Relaxed structures: amorphous Co32Fe28B20P20

A learned potential made each cell by melting and quenching, and DFT then relaxed it at 0 K.

A cell of the glass, with its volume free (20 B, 32 Co, 28 Fe and 20 P atoms), relaxed in r2SCAN:
100
Lattice="10.0339 0 0 0 10.0339 0 0 0 10.0339" pbc="T T T"
P 7.509 4.428 0.028
Co 1.002 3.028 0.241
Co 2.374 9.872 0.21
B 5.815 9.869 0.213
P 8.341 7.525 0.373
B 9.346 0.649 0.702
P 4.377 3.607 0.722
B 0.529 4.904 0.818
Fe 0.111 8.841 0.772
Co 2.562 5.079 0.989
Co 5.691 7.992 1.011
B 4.22 9.485 0.99
Fe 2.889 7.667 1.078
Co 7.656 9.688 1.14
Co 8.725 5.56 1.404
Co 8.824 2.285 1.602
Fe 1.018 1.139 1.791
P 3.045 1.884 1.774
Co 6.233 4.086 1.821
P 6.768 1.843 1.956
Co 4.535 6.206 2.304
Co 0.916 6.604 2.293
Co 5.509 0.174 2.453
B 4.37 8.375 2.461
P 6.84 6.128 2.621
Co 8.454 7.68 2.616
Fe 0.838 4.108 2.685
P 1.201 8.82 2.659
Fe 3.061 9.964 2.744
Co 3.781 3.702 2.835
B 2.672 5.529 2.991
Co 9.422 9.906 3.173
B 9.409 5.886 3.375
P 7.339 9.486 3.41
B 4.146 1.591 3.489
P 9.88 2.048 3.577
Co 5.889 7.843 3.678
Co 5.943 2.391 3.818
Fe 2.861 7.61 3.797
Co 8.694 4.013 3.93
Co 2.046 2.104 4.016
P 5.675 4.519 3.979
B 4.397 9.217 4.045
B 2.466 4.116 4.359
Fe -0.001 7.709 4.589
Co 8.094 1.35 4.65
Co 1.493 5.802 4.651
Co 7.772 6.306 4.689
Co 3.933 5.555 4.758
Fe 1.561 9.644 4.861
B 9.618 5.575 5.112
Co 3.696 0.685 5.218
Fe 4.087 3.041 5.211
B 9.232 9.611 5.225
Co 6.081 9.789 5.263
Fe 0.561 3.575 5.358
P 7.601 3.197 5.729
P 6.081 7.149 5.755
B 1.862 7.719 5.792
Fe 4.059 8.272 5.839
Fe 0.204 1.186 6.143
B 2.211 1.979 6.072
Fe 6.116 4.839 6.174
B 7.86 0.335 6.267
Fe 5.951 1.904 6.346
B 9.048 6.843 6.265
Fe 7.812 8.406 6.414
Co 2.52 4.288 6.531
Fe 8.78 4.724 6.725
P 3.106 6.44 6.677
B 4.67 0.034 6.873
Fe 0.26 8.618 6.923
Fe 0.853 6.112 7.088
B 5.769 8.706 7.156
Fe 2.255 9.999 7.213
P 4.551 3.842 7.286
Co 3.783 1.765 7.465
Co 8.32 1.918 7.471
Fe 0.772 3.109 7.745
Co 5.16 6.782 7.728
P 7.16 5.657 8.018
P 8.491 9.71 8.093
Co 8.766 7.005 8.23
Fe 6.163 0.605 8.33
B 5.43 2.517 8.525
Co 2.799 6.382 8.829
Fe 4.256 8.844 8.842
Fe 0.296 0.652 8.9
P 1.606 8.381 8.86
Co 6.912 8.456 8.929
P 2.316 1.628 9.029
Co 3.13 3.685 8.989
Fe 9.449 4.699 9.016
Fe 5.579 4.608 9.085
B 1.489 4.829 9.203
P 9.034 2.473 9.439
Fe 6.837 2.386 9.925
Fe 0.585 6.682 9.863
Fe 4.367 1.395 9.996
P 4.661 6.437 9.958

A cell of the glass, with its volume free (20 B, 32 Co, 28 Fe and 20 P atoms), relaxed in r2SCAN:
100
Lattice="10.0869 0 0 0 10.0869 0 0 0 10.0869" pbc="T T T"
P 6.034 5.561 0.009
Fe 6.919 9.04 0.017
P 0.395 9.821 0.084
Co 4.553 9.95 0.223
P 3.072 2.181 0.415
B 6.479 1.043 0.543
Co 0.707 5.785 0.637
Co 9.148 7.929 0.567
B 1.024 8.024 0.709
Co 7.068 3.712 0.811
Co 8.584 0.399 0.885
P 9.054 2.604 1.067
P 3.017 5.939 1.221
Co 2.32 9.585 1.445
Co 0.985 1.636 1.48
Fe 5.019 2.249 1.502
Fe 2.52 3.9 1.599
Fe 6.646 7.129 1.616
B 0.433 3.935 1.711
P 8.99 5.624 1.846
Fe 4.984 5.047 2.003
B 8.028 8.686 1.989
Fe 4.327 7.821 2.164
Co 1.823 7.381 2.337
Fe 6.347 9.802 2.28
Co 7.399 1.815 2.411
Co 0.031 9.285 2.452
P 4.213 0.058 2.58
B 8.304 0.106 2.883
Fe 3.004 1.789 2.948
P 6.403 3.572 2.985
Co 8.824 3.758 2.971
B 1.455 0.53 3.139
B 3.977 3.518 3.157
Co 8.916 7.283 3.213
B 2.408 8.971 3.332
Fe 7.17 5.566 3.526
B 5.283 6.416 3.543
Fe 1.206 3.289 3.562
Fe 3.178 5.608 3.573
Fe 9.75 1.381 3.777
Co 5.399 1.848 4.011
Co 6.47 7.993 4.051
B 5.553 9.779 4.285
Co 5.118 4.478 4.525
P 1.833 7.311 4.481
P 9.098 9.129 4.509
Co 7.458 0.378 4.685
B 1.81 1.411 4.689
Co 1.099 9.56 4.798
Fe 3.544 10.078 4.767
Fe 9.671 5.03 5.045
P 8.912 2.913 5.175
P 1.847 4.762 5.153
P 8.026 6.721 5.299
Fe 3.54 2.601 5.435
Fe 10.051 7.472 5.595
B 5.15 8.67 5.618
B 5.74 2.912 5.747
Co 7.292 4.534 5.82
Fe 5.82 6.588 5.897
Co 1.149 2.837 6.018
Co 5.478 0.612 6.208
Fe 9.565 0.971 6.344
Co 3.525 5.719 6.276
Co 2.316 8.121 6.468
Co 7.36 2.244 6.624
B 5.309 4.543 6.588
Fe 2.193 0.616 6.73
B 3.946 9.366 6.742
P 7.55 0.113 6.889
B 4.254 7.622 6.88
B 2.431 4.159 6.951
Fe 1.065 5.754 7.016
P 0.412 9.11 7.003
Co 8.608 6.06 7.327
Co 9.268 3.608 7.362
Co 5.154 2.674 7.655
Fe 6.16 8.481 7.711
B 4.019 4.315 7.779
B 2.793 6.894 7.899
P 0.628 1.865 8.032
Fe 2.797 2.658 8.134
P 4.125 0.621 8.191
Fe 6.922 4.222 8.266
Co 4.727 6.238 8.357
Co 8.911 9.586 8.507
Co 6.362 0.78 8.619
Fe 0.732 7.522 8.604
P 8.113 7.6 8.699
P 9.989 5.105 8.805
Fe 8.315 2.206 9.009
Fe 2.419 5.127 8.982
Co 2.12 0.705 9.338
B 6.082 2.513 9.609
Fe 0.818 3.256 9.756
Co 4.566 3.892 9.756
P 5.099 7.831 9.846
Co 8.191 5.796 9.916
Fe 2.86 7.647 9.929

A cell of the glass, with its volume free (20 B, 32 Co, 28 Fe and 20 P atoms), relaxed in r2SCAN:
100
Lattice="10.0304 0 0 0 10.0304 0 0 0 10.0304" pbc="T T T"
B 0.095 2.442 0.144
Co 8.161 3.3 0.131
Co 3.954 2.602 0.185
P 1.543 7.732 0.274
Co 0.696 4.346 0.358
Co 9.67 6.684 0.612
P 4.856 6.261 0.674
Fe 8.893 0.991 1.074
Fe 6.296 8.075 1.065
B 6.824 0.031 1.236
P 3.217 0.59 1.193
P 2.722 4.09 1.252
Fe 3.484 8.111 1.389
Co 0.941 9.779 1.402
Fe 6.162 4.3 1.454
Fe 6.322 1.969 1.647
Fe 1.632 2.127 1.556
Fe 8.656 8.678 1.818
Co 8.71 4.885 1.868
P 8.391 2.819 2.303
P 0.741 5.392 2.348
P 7.581 6.607 2.278
Co 4.913 0.023 2.364
Co 1.128 7.524 2.443
Fe 3.936 2.49 2.736
Co 5.48 6.22 2.713
Fe 3.047 6.499 3.329
P 4.768 8.12 3.261
Fe 7.212 9.998 3.33
Co 9.808 1.169 3.365
Fe 2.254 4.207 3.484
Fe 2.369 9.981 3.489
P 4.487 4.553 3.556
P 0.243 9.051 3.627
Fe 9.319 6.568 3.895
P 5.436 1.431 4.047
P 1.647 2.125 3.982
Fe 9.785 3.802 3.963
Co 7.297 4.984 4.068
Fe 7.477 2.384 4.168
Co 6.881 7.659 4.183
B 3.513 7.711 4.839
Co 5.03 9.408 4.923
P 8.537 0.655 5.103
P 0.978 5.403 5.107
Co 1.501 7.894 5.117
Co 5.174 3.393 5.3
Fe 5.354 5.939 5.277
Fe 8.883 8.512 5.331
B 3.046 9.288 5.418
Fe 3.472 1.369 5.561
B 7.017 9.264 5.709
Fe 3.119 5.527 5.782
P 7.803 6.333 5.816
Co 1.65 3.286 5.886
P 7.194 3.595 5.969
Co 6.475 1.186 6.106
Fe 9.203 2.565 6.056
B 6.039 7.799 6.063
B 3.549 3.276 6.488
B 0.045 4.419 6.611
Fe 9.92 6.447 6.734
Co 4.091 7.749 6.676
P 0.899 1.476 6.928
Co 2.026 9.714 6.968
B 4.639 4.632 7.071
P 0.265 8.563 7.057
Fe 8.671 0.275 7.359
Co 8.216 4.873 7.488
Co 5.985 9.158 7.533
Co 6.013 6.35 7.564
Fe 8.053 7.814 7.631
Fe 5.118 2.556 7.798
Co 7.572 2.555 7.946
B 3.913 6.085 7.885
P 3.941 9.628 7.897
Co 2.001 7.368 8.027
B 6.596 0.879 8.136
Fe 2.943 1.728 8.084
Co 2.855 4.167 8.122
Co 0.316 3.247 8.208
P 1.025 5.368 8.374
B 6.781 4.213 8.731
B 9.073 6.491 8.708
Co 0.728 0.958 9.072
B 8.865 1.58 9.13
Co 4.522 7.731 9.1
B 6.53 7.884 9.067
Co 4.966 4.678 9.206
Co 9.951 8.746 9.237
Co 7.58 9.61 9.444
Co 2.542 9.496 9.52
B 1.817 2.747 9.584
B 9.068 4.992 9.604
Fe 5.122 0.4 9.746
B 7.147 1.494 9.799
B 5.995 2.894 9.769
Fe 7.27 5.888 9.802
B 8.221 7.759 9.761
Fe 2.825 5.903 9.89

A cell of the glass, with its volume free (20 B, 32 Co, 28 Fe and 20 P atoms), relaxed in r2SCAN:
100
Lattice="10.0427 0 0 0 10.0427 0 0 0 10.0427" pbc="T T T"
B 9.81 0.45 0.226
Co 9.08 5.303 0.19
P 8.335 3.141 0.274
Co 0.852 8.865 0.335
Co 8.108 9.369 0.39
Co 6.71 1.672 0.835
Co 5.069 5.095 0.835
Co 1.44 6.078 0.815
P 6.264 7.019 0.887
P 3.142 9.404 0.853
Fe 2.979 3.567 1.038
P 9.524 7.319 1.084
Fe 0.601 3.529 1.174
Fe 5.581 9.273 1.273
Fe 1.442 1.117 1.428
P 5.061 2.902 1.389
Fe 3.95 7.416 1.407
Fe 9.086 1.481 1.727
B 3.224 5.48 1.733
Co 8.405 3.943 2.244
B 9.906 5.233 2.21
P 7.293 0.313 2.438
Fe 3.961 1.008 2.435
Fe 8.129 6.343 2.479
B 2.094 2.744 2.625
P 6.417 4.885 2.623
B 2.405 6.812 2.58
Fe 9.121 8.938 2.723
Co 2.121 8.955 2.776
B 4.306 8.957 2.854
Fe 6.802 8.153 3.093
B 0.34 0.622 3.224
Fe 1.779 4.783 3.18
Co 6.198 2.647 3.318
Fe 0.421 6.998 3.252
Co 4.275 5.636 3.417
Co 0.276 2.707 3.518
Fe 3.688 3.212 3.872
Fe 2.207 1.22 4.024
Co 5.96 0.077 4.126
P 8.168 3.04 4.094
Co 8.562 0.929 4.249
B 8.569 7.201 4.242
P 4.781 7.576 4.291
B 4.47 1.349 4.358
Co 9.269 5.044 4.477
Co 2.514 6.952 4.529
Fe 6.685 6.197 4.625
Co 0.39 9.342 4.715
Co 3.683 9.415 4.732
P 5.543 4.226 4.825
B 0.447 1.362 5.095
B 2.927 5.032 5.072
B 1.155 5.485 5.145
Co 8.051 8.807 5.302
Fe 0.087 7.23 5.743
Fe 1.792 3.439 5.753
B 6.642 0.165 5.944
Fe 5.719 2.056 5.865
Co 9.254 2.873 5.908
Co 4.463 6.042 5.912
P 2.028 8.495 5.899
P 3.494 1.925 5.995
Co 5.755 8.318 6.118
B 8.245 4.688 6.263
Fe 1.929 0.527 6.423
Fe 9.521 0.499 6.719
Fe 7.898 6.774 6.679
Co 6.336 4.601 6.835
P 7.702 1.765 6.904
B 3.199 4.733 6.876
Co 0.111 5.013 6.888
Co 2.261 6.565 7.003
B 9.042 8.554 7.115
Fe 4.713 0.219 7.329
B 5.937 6.527 7.268
P 4.2 7.684 7.493
Co 7.409 9.603 7.677
P 0.418 2.932 7.777
Co 4.009 3.141 7.756
Fe 0.913 8.57 7.864
Fe 8.305 3.708 8.168
B 8.758 5.645 8.244
Co 6.17 2.103 8.366
Co 4.319 5.636 8.387
P 2.757 9.905 8.529
Co 2.055 4.542 8.648
P 0.732 6.378 8.619
Fe 0.91 0.991 8.739
B 9.362 9.578 8.688
Fe 8.799 7.554 8.948
Fe 6.033 8.044 8.863
P 5.723 4.059 8.976
Co 6.883 5.852 9.011
Co 8.466 1.347 9.071
P 2.487 2.441 9.24
Fe 2.801 7.666 9.263
P 6.137 0.192 9.378
Co 4.204 1.208 9.955
B 3.235 5.56 10.038
